Relaxed structures from a DFT study of N at the coincidence interface of Ir(111) with Ta-terminated WC-type TaN(0001)

They can include metastable forms and reference structures, such as a clean host or a free molecule. Learned potentials proposed many of the starting structures, and made any amorphous part.

A periodic cell (Ir96N40Ta52), relaxed in r2SCAN with the first 42 atoms held:
188
Lattice="10.8748 0 0 -5.4374 9.4178 0 -5.4374 3.1393 24.319" pbc="T T T"
N 0.795 2.905 20.418
N 3.692 3.577 20.423
N -1.303 5.081 20.423
N 1.629 5.771 20.401
N -6.347 6.482 20.418
N -0.437 7.926 20.418
N 2.497 8.655 20.423
N -4.267 4.31 20.462
N -3.405 7.219 20.454
N -5.475 9.406 20.454
N -2.546 10.105 20.454
N 0.405 10.814 20.462
N -7.564 11.607 20.462
Ta 5.283 3.018 21.908
Ta -2.583 3.983 21.908
Ta 0.355 4.648 21.879
Ta 3.238 5.229 21.879
Ta -4.751 5.972 21.906
Ta -1.693 6.804 21.905
Ta 1.294 7.435 21.879
Ta -6.691 8.131 21.905
Ta -3.809 8.91 21.89
Ta -0.793 9.563 21.906
Ta -8.689 10.312 21.908
Ta -5.882 11.196 21.906
Ta -3.043 11.796 21.905
Ir 1.629 5.771 24.042
Ir 0.355 3.316 24.122
Ir 3.125 3.526 24.098
Ir -1.063 5.597 24.098
Ir -6.483 5.896 24.122
Ir -5.123 8.137 24.125
Ir 0.139 8.101 24.122
Ir -8.05 8.189 24.098
Ir -2.482 8.158 24.125
Ir -3.821 10.435 24.125
Ir -3.694 5.772 24.177
Ir -6.584 10.38 24.177
Ir -1.148 10.579 24.177
Ir -2.432 3.304 24.312
Ir -5.079 3.487 24.312
Ir -9.352 10.521 24.312
Ir 3.027 1.806 2.127
Ir 5.732 1.825 2.091
Ir 0.284 1.899 2.134
Ir 8.431 1.879 2.092
Ir -1.118 4.218 2.097
Ir 1.652 4.2 2.081
Ir 4.347 4.168 2.096
Ir 7.036 4.19 2.092
Ir -2.504 6.543 2.127
Ir 0.257 6.537 2.081
Ir 5.655 6.543 2.133
Ir 2.978 6.576 2.08
Ir -1.053 8.871 2.134
Ir 1.657 8.926 2.096
Ir 4.364 8.964 2.127
Ir -3.808 8.91 2.199
Ir 4.361 1.046 4.324
Ir -1.084 1.082 4.324
Ir 7.079 1.055 4.303
Ir -2.45 3.431 4.303
Ir 0.274 3.441 4.314
Ir 2.98 3.42 4.319
Ir 5.694 3.408 4.303
Ir -3.829 5.766 4.323
Ir -1.083 5.776 4.318
Ir 1.629 5.771 4.281
Ir 4.323 5.763 4.313
Ir 0.288 8.108 4.314
Ir 2.989 8.116 4.319
Ir 1.631 1.074 4.353
Ir -5.179 8.121 4.353
Ir -2.441 8.117 4.353
Ir -1.088 2.633 6.518
Ir 1.615 2.65 6.545
Ir 4.323 2.649 6.514
Ir 7.066 2.631 6.486
Ir -2.422 4.998 6.515
Ir 5.704 4.989 6.516
Ir -3.8 7.337 6.543
Ir -1.069 7.343 6.546
Ir 4.338 7.321 6.545
Ir -5.176 9.69 6.543
Ir -2.451 9.704 6.543
Ir 0.268 9.691 6.516
Ir 2.985 9.666 6.514
Ir 0.28 4.993 6.555
Ir 2.976 4.993 6.554
Ir 1.628 7.328 6.554
Ir 8.427 1.807 8.659
Ir 2.961 1.86 8.743
Ir 5.671 1.864 8.659
Ir -1.062 4.165 8.746
Ir 4.363 4.245 8.745
Ir 7.097 4.223 8.658
Ir -2.426 6.572 8.743
Ir -3.81 8.91 8.744
Ir 1.581 8.903 8.746
Ir 4.35 8.881 8.743
Ir 0.259 1.81 8.763
Ir 1.637 4.198 8.788
Ir 0.263 6.55 8.788
Ir 2.986 6.564 8.788
Ir 5.743 6.566 8.763
Ir -1.119 8.938 8.764
Ir -2.416 3.375 10.802
Ir 5.721 3.469 10.8
Ir 1.575 10.469 10.803
Ir -3.717 5.732 11.015
Ir -5.135 8.11 11.044
Ir -2.452 8.161 11.044
Ir -6.608 10.418 11.012
Ir -3.839 10.461 11.046
Ir -1.104 10.579 11.011
Ir 0.343 3.352 11.07
Ir 3.098 3.528 11.133
Ir -1.051 5.619 11.132
Ir 4.367 5.87 11.072
Ir 0.175 8.094 11.072
Ir 2.836 8.167 11.133
Ir 1.628 5.771 11.182
N 7.069 2.632 12.571
Ta -0.441 1.742 13.305
Ta 2.362 2.356 13.304
Ta 5.182 3.065 13.256
Ta -2.49 4.051 13.257
Ta 0.364 4.645 13.337
Ta 3.236 5.239 13.337
Ta -4.722 5.994 13.306
Ta -1.694 6.846 13.304
Ta 1.285 7.429 13.338
Ta -6.654 8.112 13.304
Ta -3.809 8.911 13.286
Ta -0.825 9.58 13.306
Ta 2.199 10.199 13.257
N -3.399 7.226 14.749
N -5.472 9.397 14.749
N -2.555 10.107 14.749
N -2.096 2.149 14.753
N 0.792 2.9 14.794
N 3.676 3.585 14.791
N -4.247 4.355 14.752
N -1.287 5.091 14.792
N 1.629 5.771 14.815
N 4.532 6.48 14.794
N -0.438 7.931 14.794
N 2.498 8.636 14.792
N 0.356 10.808 14.752
Ta 2.462 2.385 16.176
Ta 5.393 3.105 16.151
Ta -2.562 3.844 16.151
Ta 0.369 4.571 16.188
Ta 3.297 5.28 16.188
Ta -4.652 6.008 16.171
Ta -1.72 6.743 16.176
Ta 1.22 7.461 16.188
Ta -6.73 8.185 16.176
Ta -3.809 8.91 16.163
Ta -0.874 9.631 16.17
Ta 2.055 10.364 16.151
Ta -5.9 11.091 16.17
N 0.79 2.872 17.607
N 3.724 3.582 17.603
N -4.232 4.314 17.595
N -1.315 5.05 17.603
N 1.629 5.771 17.607
N -6.317 6.494 17.607
N -3.398 7.219 17.604
N -0.462 7.946 17.607
N 2.476 8.68 17.603
N -5.479 9.399 17.604
N -2.55 10.111 17.604
N 0.383 10.841 17.595
N -7.577 11.575 17.595
Ta 5.392 3.103 19.035
Ta -2.564 3.846 19.034
Ta 0.368 4.569 19.026
Ta 3.299 5.28 19.026
Ta -4.657 6.007 19.036
Ta -1.726 6.739 19.034
Ta 1.218 7.463 19.026
Ta -6.731 8.191 19.034
Ta -3.809 8.91 19.036
Ta -0.871 9.627 19.036
Ta -8.817 10.364 19.034
Ta -5.899 11.096 19.036
Ta -2.97 11.8 19.034

A periodic cell (Ir96N40Ta52), relaxed in r2SCAN with the first 42 atoms held:
188
Lattice="10.8748 0 0 -5.4374 9.4178 0 -5.4374 3.1393 24.319" pbc="T T T"
N 0.795 2.905 20.418
N 3.692 3.577 20.423
N -1.303 5.081 20.423
N 1.629 5.771 20.401
N -6.347 6.482 20.418
N -0.437 7.926 20.418
N 2.497 8.655 20.423
N -4.267 4.31 20.462
N -3.405 7.219 20.454
N -5.475 9.406 20.454
N -2.546 10.105 20.454
N 0.405 10.814 20.462
N -7.564 11.607 20.462
Ta 5.283 3.018 21.908
Ta -2.583 3.983 21.908
Ta 0.355 4.648 21.879
Ta 3.238 5.229 21.879
Ta -4.751 5.972 21.906
Ta -1.693 6.804 21.905
Ta 1.294 7.435 21.879
Ta -6.691 8.131 21.905
Ta -3.809 8.91 21.89
Ta -0.793 9.563 21.906
Ta -8.689 10.312 21.908
Ta -5.882 11.196 21.906
Ta -3.043 11.796 21.905
Ir 1.629 5.771 24.042
Ir 0.355 3.316 24.122
Ir 3.125 3.526 24.098
Ir -1.063 5.597 24.098
Ir -6.483 5.896 24.122
Ir -5.123 8.137 24.125
Ir 0.139 8.101 24.122
Ir -8.05 8.189 24.098
Ir -2.482 8.158 24.125
Ir -3.821 10.435 24.125
Ir -3.694 5.772 24.177
Ir -6.584 10.38 24.177
Ir -1.148 10.579 24.177
Ir -2.432 3.304 24.312
Ir -5.079 3.487 24.312
Ir -9.352 10.521 24.312
Ir 3.034 1.8 2.124
Ir 5.741 1.82 2.088
Ir 0.293 1.896 2.125
Ir 8.439 1.874 2.089
Ir -1.11 4.212 2.089
Ir 1.658 4.195 2.076
Ir 4.356 4.161 2.092
Ir 7.043 4.184 2.09
Ir -2.497 6.538 2.125
Ir 0.263 6.534 2.078
Ir 5.661 6.537 2.132
Ir 2.987 6.569 2.081
Ir -1.045 8.866 2.13
Ir 1.666 8.923 2.092
Ir 4.372 8.958 2.125
Ir -3.802 8.905 2.195
Ir 4.373 1.039 4.316
Ir 7.092 1.048 4.3
Ir -1.07 1.073 4.317
Ir 1.643 1.066 4.346
Ir -2.435 3.423 4.301
Ir 0.285 3.435 4.296
Ir 2.993 3.409 4.309
Ir 5.708 3.401 4.303
Ir -3.817 5.756 4.321
Ir -1.073 5.764 4.305
Ir 1.639 5.759 4.289
Ir 4.336 5.753 4.311
Ir -5.168 8.111 4.348
Ir -2.429 8.106 4.347
Ir 0.3 8.098 4.307
Ir 3.001 8.109 4.311
Ir -1.065 2.62 6.506
Ir 1.628 2.634 6.535
Ir 4.341 2.637 6.51
Ir 7.09 2.622 6.483
Ir -2.407 4.986 6.513
Ir 0.295 4.973 6.545
Ir 2.995 4.977 6.545
Ir 5.726 4.977 6.514
Ir -3.784 7.327 6.539
Ir -1.056 7.331 6.538
Ir 1.645 7.311 6.538
Ir 4.358 7.309 6.541
Ir -5.157 9.678 6.537
Ir -2.439 9.692 6.53
Ir 0.282 9.684 6.504
Ir 3.005 9.659 6.504
Ir 5.704 1.883 8.643
Ir 2.989 1.839 8.743
Ir 8.454 1.793 8.668
Ir -1.039 4.155 8.736
Ir 4.375 4.237 8.728
Ir 7.139 4.207 8.682
Ir -2.405 6.557 8.737
Ir -3.796 8.891 8.74
Ir -1.093 8.918 8.732
Ir 1.618 8.864 8.697
Ir 4.371 8.861 8.732
Ir 0.281 1.794 8.762
Ir 1.662 4.177 8.781
Ir 0.282 6.523 8.77
Ir 3.006 6.546 8.783
Ir 5.769 6.548 8.756
Ir 1.628 10.462 10.748
Ir 5.784 3.515 10.815
Ir -2.409 3.306 10.873
Ir -1.095 10.502 10.866
Ir -3.677 5.732 11.003
Ir 0.198 8.039 11.026
Ir -6.6 10.376 11.002
Ir 0.359 3.336 11.063
Ir 3.113 3.486 11.097
Ir -1.028 5.606 11.088
Ir 4.388 5.819 11.054
Ir -5.121 8.088 11.058
Ir -2.426 8.146 11.078
Ir 2.874 8.114 11.064
Ir -3.806 10.449 11.071
Ir 1.641 5.742 11.186
N 0.362 10.809 12.315
Ta -0.468 1.783 13.282
Ta 2.385 2.392 13.307
Ta -2.59 3.977 13.287
Ta 0.343 4.649 13.329
Ta 3.234 5.236 13.325
Ta -4.738 6.003 13.288
Ta -1.707 6.794 13.29
Ta 1.286 7.447 13.318
Ta 4.173 8.142 13.289
Ta -3.851 8.922 13.286
Ta 2.093 10.361 13.326
Ta 5.319 3.076 13.36
Ta -0.834 9.576 13.354
N -2.139 2.18 14.744
N -3.414 7.23 14.735
N -5.491 9.418 14.737
N 0.783 2.906 14.783
N 3.678 3.594 14.798
N -4.277 4.336 14.762
N -1.315 5.085 14.78
N 1.617 5.783 14.798
N 4.519 6.499 14.777
N -0.462 7.933 14.79
N 2.483 8.688 14.772
N -2.564 10.111 14.759
N 0.378 10.836 14.832
Ta 2.457 2.391 16.175
Ta 5.38 3.118 16.196
Ta -2.573 3.854 16.166
Ta 0.36 4.577 16.18
Ta 3.288 5.293 16.181
Ta -4.667 6.019 16.167
Ta -1.736 6.744 16.169
Ta 1.206 7.473 16.178
Ta -6.742 8.202 16.166
Ta -3.819 8.918 16.16
Ta -0.887 9.633 16.195
Ta 2.049 10.371 16.19
Ta -5.907 11.102 16.166
N 0.786 2.878 17.602
N 3.713 3.592 17.611
N -4.239 4.327 17.611
N -1.32 5.055 17.601
N 1.621 5.779 17.6
N -6.325 6.504 17.601
N -3.406 7.224 17.6
N -0.471 7.945 17.607
N 2.47 8.682 17.605
N -5.486 9.406 17.599
N -2.56 10.116 17.609
N 0.375 10.842 17.623
N -7.577 11.582 17.607
Ta 5.387 3.106 19.049
Ta -2.567 3.85 19.041
Ta 0.366 4.573 19.023
Ta 3.294 5.285 19.024
Ta -4.661 6.012 19.036
Ta -1.729 6.741 19.033
Ta 1.215 7.464 19.024
Ta -6.734 8.194 19.032
Ta -3.813 8.913 19.036
Ta -0.876 9.628 19.044
Ta -8.819 10.367 19.047
Ta -5.901 11.099 19.035
Ta -2.975 11.804 19.035

A periodic cell (Ir96N40Ta52), relaxed in r2SCAN with the first 42 atoms held:
188
Lattice="10.8748 0 0 -5.4374 9.4178 0 -5.4374 3.1393 24.319" pbc="T T T"
N 0.795 2.905 20.418
N 3.692 3.577 20.423
N -1.303 5.081 20.423
N 1.629 5.771 20.401
N -6.347 6.482 20.418
N -0.437 7.926 20.418
N 2.497 8.655 20.423
N -4.267 4.31 20.462
N -3.405 7.219 20.454
N -5.475 9.406 20.454
N -2.546 10.105 20.454
N 0.405 10.814 20.462
N -7.564 11.607 20.462
Ta 5.283 3.018 21.908
Ta -2.583 3.983 21.908
Ta 0.355 4.648 21.879
Ta 3.238 5.229 21.879
Ta -4.751 5.972 21.906
Ta -1.693 6.804 21.905
Ta 1.294 7.435 21.879
Ta -6.691 8.131 21.905
Ta -3.809 8.91 21.89
Ta -0.793 9.563 21.906
Ta -8.689 10.312 21.908
Ta -5.882 11.196 21.906
Ta -3.043 11.796 21.905
Ir 1.629 5.771 24.042
Ir 0.355 3.316 24.122
Ir 3.125 3.526 24.098
Ir -1.063 5.597 24.098
Ir -6.483 5.896 24.122
Ir -5.123 8.137 24.125
Ir 0.139 8.101 24.122
Ir -8.05 8.189 24.098
Ir -2.482 8.158 24.125
Ir -3.821 10.435 24.125
Ir -3.694 5.772 24.177
Ir -6.584 10.38 24.177
Ir -1.148 10.579 24.177
Ir -2.432 3.304 24.312
Ir -5.079 3.487 24.312
Ir -9.352 10.521 24.312
Ir 3.03 1.812 2.126
Ir 5.734 1.834 2.09
Ir 0.288 1.906 2.131
Ir 8.434 1.888 2.088
Ir -1.117 4.224 2.097
Ir 1.653 4.205 2.086
Ir 4.348 4.173 2.097
Ir 7.037 4.196 2.092
Ir -2.502 6.55 2.128
Ir 0.26 6.545 2.083
Ir 5.654 6.55 2.132
Ir 2.979 6.581 2.08
Ir -1.05 8.878 2.131
Ir 1.661 8.935 2.09
Ir 4.366 8.971 2.122
Ir -3.807 8.918 2.196
Ir -1.085 1.091 4.32
Ir 1.632 1.085 4.349
Ir 4.365 1.058 4.321
Ir 7.08 1.065 4.3
Ir -2.45 3.44 4.306
Ir 2.985 3.428 4.318
Ir 5.697 3.417 4.307
Ir 0.274 3.45 4.314
Ir -3.828 5.775 4.321
Ir -1.085 5.787 4.314
Ir 1.631 5.782 4.3
Ir 4.327 5.773 4.314
Ir -5.18 8.132 4.343
Ir -2.437 8.129 4.349
Ir 0.296 8.125 4.307
Ir 2.994 8.134 4.306
Ir -1.086 2.64 6.516
Ir 7.066 2.648 6.496
Ir 1.618 2.659 6.543
Ir 4.328 2.664 6.525
Ir -2.423 5.008 6.515
Ir 0.286 5.004 6.545
Ir 5.711 4.998 6.522
Ir 4.337 7.337 6.529
Ir -3.801 7.353 6.53
Ir -1.065 7.365 6.534
Ir 1.627 7.353 6.542
Ir -5.175 9.702 6.535
Ir -2.452 9.721 6.538
Ir 0.268 9.719 6.519
Ir 2.983 9.69 6.518
Ir 2.983 5.006 6.555
Ir 8.413 1.82 8.688
Ir 2.96 1.874 8.739
Ir 5.675 1.902 8.698
Ir -1.051 4.181 8.721
Ir 7.114 4.23 8.684
Ir -2.408 6.601 8.708
Ir 5.733 6.595 8.743
Ir -3.808 8.924 8.74
Ir 1.595 8.929 8.741
Ir 4.35 8.899 8.735
Ir 0.252 1.82 8.759
Ir 1.646 4.211 8.788
Ir 4.359 4.261 8.753
Ir 0.276 6.578 8.758
Ir 2.981 6.593 8.77
Ir -1.102 8.973 8.75
Ir -3.686 5.769 10.848
Ir -2.393 3.35 10.873
Ir 5.784 3.529 10.901
Ir -0.988 5.702 10.936
Ir 1.538 10.525 10.879
Ir 0.33 3.374 11.039
Ir 4.342 5.863 11.041
Ir -6.61 10.406 10.999
Ir -1.119 10.606 10.99
Ir 3.084 3.526 11.09
Ir -5.128 8.108 11.076
Ir 0.177 8.112 11.109
Ir -2.445 8.199 11.057
Ir 2.843 8.168 11.083
Ir -3.846 10.476 11.064
Ir 1.639 5.783 11.183
N -3.11 5.647 12.792
Ta -0.423 1.722 13.29
Ta 2.393 2.349 13.298
Ta 5.288 2.992 13.306
Ta -2.616 3.784 13.315
Ta 0.326 4.63 13.313
Ta 3.179 5.168 13.319
Ta -4.972 5.866 13.258
Ta -1.561 6.838 13.263
Ta 1.326 7.435 13.338
Ta 4.178 8.15 13.294
Ta -3.773 8.867 13.301
Ta -0.791 9.602 13.295
Ta 2.169 10.279 13.292
N -5.468 9.389 14.741
N -2.544 10.098 14.74
N -2.114 2.138 14.77
N 0.789 2.88 14.782
N 3.674 3.55 14.787
N -4.317 4.26 14.786
N -1.289 5.053 14.79
N 1.623 5.755 14.801
N 4.519 6.481 14.79
N -3.379 7.288 14.809
N -0.421 7.933 14.789
N 2.5 8.642 14.796
N 0.398 10.794 14.768
Ta 2.462 2.372 16.172
Ta 5.383 3.089 16.177
Ta -2.568 3.834 16.169
Ta 0.363 4.557 16.176
Ta 3.291 5.269 16.181
Ta -4.65 6.006 16.153
Ta -1.727 6.733 16.159
Ta 1.221 7.451 16.187
Ta -6.73 8.177 16.174
Ta -3.806 8.909 16.169
Ta -0.866 9.617 16.173
Ta 2.06 10.347 16.175
Ta -5.899 11.081 16.172
N 0.789 2.866 17.604
N 3.719 3.577 17.606
N -4.236 4.312 17.603
N -1.318 5.042 17.599
N 1.625 5.761 17.602
N -6.317 6.488 17.6
N -3.397 7.211 17.6
N -0.463 7.937 17.604
N 2.477 8.67 17.606
N -5.481 9.392 17.607
N -2.547 10.105 17.607
N 0.383 10.828 17.61
N -7.574 11.567 17.607
Ta 5.391 3.099 19.043
Ta -2.565 3.844 19.039
Ta 0.368 4.566 19.023
Ta 3.298 5.277 19.023
Ta -4.658 6.005 19.031
Ta -1.725 6.736 19.029
Ta 1.218 7.457 19.025
Ta -6.73 8.187 19.033
Ta -3.809 8.907 19.038
Ta -0.872 9.623 19.037
Ta -8.817 10.36 19.043
Ta -5.899 11.093 19.037
Ta -2.971 11.797 19.034

A periodic cell (Ir96N40Ta52), relaxed in r2SCAN with the first 42 atoms held:
188
Lattice="10.8748 0 0 -5.4374 9.4178 0 -5.4374 3.1393 24.319" pbc="T T T"
N 0.795 2.905 20.418
N 3.692 3.577 20.423
N -1.303 5.081 20.423
N 1.629 5.771 20.401
N -6.347 6.482 20.418
N -0.437 7.926 20.418
N 2.497 8.655 20.423
N -4.267 4.31 20.462
N -3.405 7.219 20.454
N -5.475 9.406 20.454
N -2.546 10.105 20.454
N 0.405 10.814 20.462
N -7.564 11.607 20.462
Ta 5.283 3.018 21.908
Ta -2.583 3.983 21.908
Ta 0.355 4.648 21.879
Ta 3.238 5.229 21.879
Ta -4.751 5.972 21.906
Ta -1.693 6.804 21.905
Ta 1.294 7.435 21.879
Ta -6.691 8.131 21.905
Ta -3.809 8.91 21.89
Ta -0.793 9.563 21.906
Ta -8.689 10.312 21.908
Ta -5.882 11.196 21.906
Ta -3.043 11.796 21.905
Ir 1.629 5.771 24.042
Ir 0.355 3.316 24.122
Ir 3.125 3.526 24.098
Ir -1.063 5.597 24.098
Ir -6.483 5.896 24.122
Ir -5.123 8.137 24.125
Ir 0.139 8.101 24.122
Ir -8.05 8.189 24.098
Ir -2.482 8.158 24.125
Ir -3.821 10.435 24.125
Ir -3.694 5.772 24.177
Ir -6.584 10.38 24.177
Ir -1.148 10.579 24.177
Ir -2.432 3.304 24.312
Ir -5.079 3.487 24.312
Ir -9.352 10.521 24.312
Ir 3.027 1.799 2.124
Ir 5.733 1.817 2.086
Ir 0.284 1.894 2.132
Ir 8.431 1.872 2.088
Ir -1.119 4.21 2.096
Ir 1.65 4.194 2.084
Ir 4.348 4.16 2.093
Ir 7.036 4.183 2.089
Ir -2.504 6.535 2.125
Ir 0.257 6.53 2.083
Ir 5.653 6.536 2.132
Ir 2.979 6.567 2.084
Ir -1.052 8.861 2.127
Ir 1.658 8.918 2.091
Ir 4.363 8.958 2.126
Ir -3.809 8.903 2.197
Ir 4.365 1.037 4.31
Ir 7.076 1.046 4.297
Ir -1.086 1.073 4.322
Ir 1.628 1.065 4.348
Ir -2.452 3.417 4.303
Ir 0.272 3.43 4.314
Ir 2.983 3.404 4.313
Ir 5.697 3.391 4.297
Ir -3.829 5.75 4.322
Ir 4.325 5.747 4.314
Ir -1.088 5.764 4.314
Ir 1.628 5.759 4.3
Ir -5.179 8.11 4.348
Ir -2.438 8.108 4.343
Ir 0.287 8.1 4.308
Ir 2.989 8.108 4.316
Ir -1.094 2.614 6.522
Ir 1.61 2.633 6.544
Ir 4.33 2.632 6.513
Ir 7.065 2.618 6.499
Ir -2.424 4.977 6.518
Ir 5.712 4.97 6.516
Ir -3.796 7.325 6.528
Ir -1.071 7.331 6.537
Ir 1.621 7.314 6.544
Ir 4.338 7.306 6.534
Ir -5.178 9.676 6.536
Ir -2.449 9.695 6.524
Ir 0.265 9.686 6.513
Ir 2.976 9.659 6.505
Ir 0.275 4.973 6.555
Ir 2.977 4.974 6.55
Ir 2.965 1.844 8.727
Ir 8.412 1.775 8.688
Ir 5.672 1.861 8.696
Ir -1.067 4.152 8.747
Ir 4.362 4.213 8.729
Ir 7.117 4.187 8.689
Ir 5.741 6.528 8.719
Ir -2.424 6.557 8.723
Ir -3.803 8.896 8.729
Ir -1.111 8.927 8.748
Ir 1.588 8.877 8.73
Ir 4.339 8.862 8.722
Ir 0.249 1.795 8.763
Ir 1.631 4.178 8.784
Ir 0.255 6.527 8.781
Ir 2.972 6.548 8.772
Ir -2.406 3.278 10.882
Ir 5.774 3.477 10.893
Ir -5.135 8.059 10.867
Ir 1.542 10.467 10.858
Ir -3.668 5.695 10.986
Ir 4.348 5.788 10.972
Ir -2.429 8.117 11.035
Ir 0.184 8.074 11.039
Ir -6.597 10.364 11.009
Ir -3.825 10.45 11.033
Ir -1.114 10.57 10.996
Ir 0.353 3.324 11.097
Ir 3.073 3.486 11.064
Ir -1.047 5.601 11.119
Ir 2.833 8.11 11.071
Ir 1.623 5.744 11.183
N -5.015 7.706 12.844
Ta -4.823 5.765 13.238
Ta -0.46 1.76 13.309
Ta 2.364 2.428 13.302
Ta 5.243 2.973 13.29
Ta -2.555 3.971 13.286
Ta 0.334 4.659 13.339
Ta 3.227 5.226 13.314
Ta -1.71 6.829 13.311
Ta 1.267 7.435 13.326
Ta 4.038 8.219 13.311
Ta -3.669 9.045 13.27
Ta -0.765 9.566 13.291
Ta 2.142 10.387 13.293
N -2.128 2.203 14.753
N 0.783 2.924 14.794
N 3.677 3.573 14.781
N -4.258 4.309 14.752
N -1.305 5.085 14.786
N 1.616 5.779 14.802
N 4.504 6.459 14.795
N -3.326 7.232 14.807
N -0.431 7.937 14.794
N 2.477 8.675 14.791
N -5.487 9.488 14.79
N -2.535 10.127 14.766
N 0.394 10.824 14.765
Ta -4.652 6.023 16.148
Ta 2.465 2.392 16.178
Ta 5.388 3.107 16.169
Ta -2.567 3.854 16.167
Ta 0.367 4.579 16.188
Ta 3.295 5.289 16.178
Ta -1.721 6.747 16.18
Ta 1.217 7.472 16.186
Ta -6.727 8.201 16.168
Ta -3.808 8.916 16.156
Ta -0.869 9.637 16.177
Ta 2.052 10.374 16.173
Ta -5.9 11.111 16.179
N 0.793 2.88 17.61
N 3.723 3.59 17.604
N -4.237 4.324 17.601
N -1.316 5.054 17.61
N 1.629 5.779 17.606
N -6.317 6.503 17.596
N -3.4 7.226 17.602
N -0.462 7.952 17.609
N 2.476 8.686 17.605
N -5.48 9.405 17.604
N -2.55 10.117 17.606
N 0.382 10.844 17.607
N -7.577 11.583 17.608
Ta 5.391 3.107 19.04
Ta -2.565 3.85 19.04
Ta 0.369 4.573 19.026
Ta 3.299 5.285 19.023
Ta -4.658 6.011 19.029
Ta -1.726 6.742 19.036
Ta 1.219 7.466 19.026
Ta -6.73 8.194 19.03
Ta -3.809 8.913 19.034
Ta -0.872 9.63 19.038
Ta -8.817 10.368 19.042
Ta -5.899 11.099 19.039
Ta -2.971 11.803 19.035
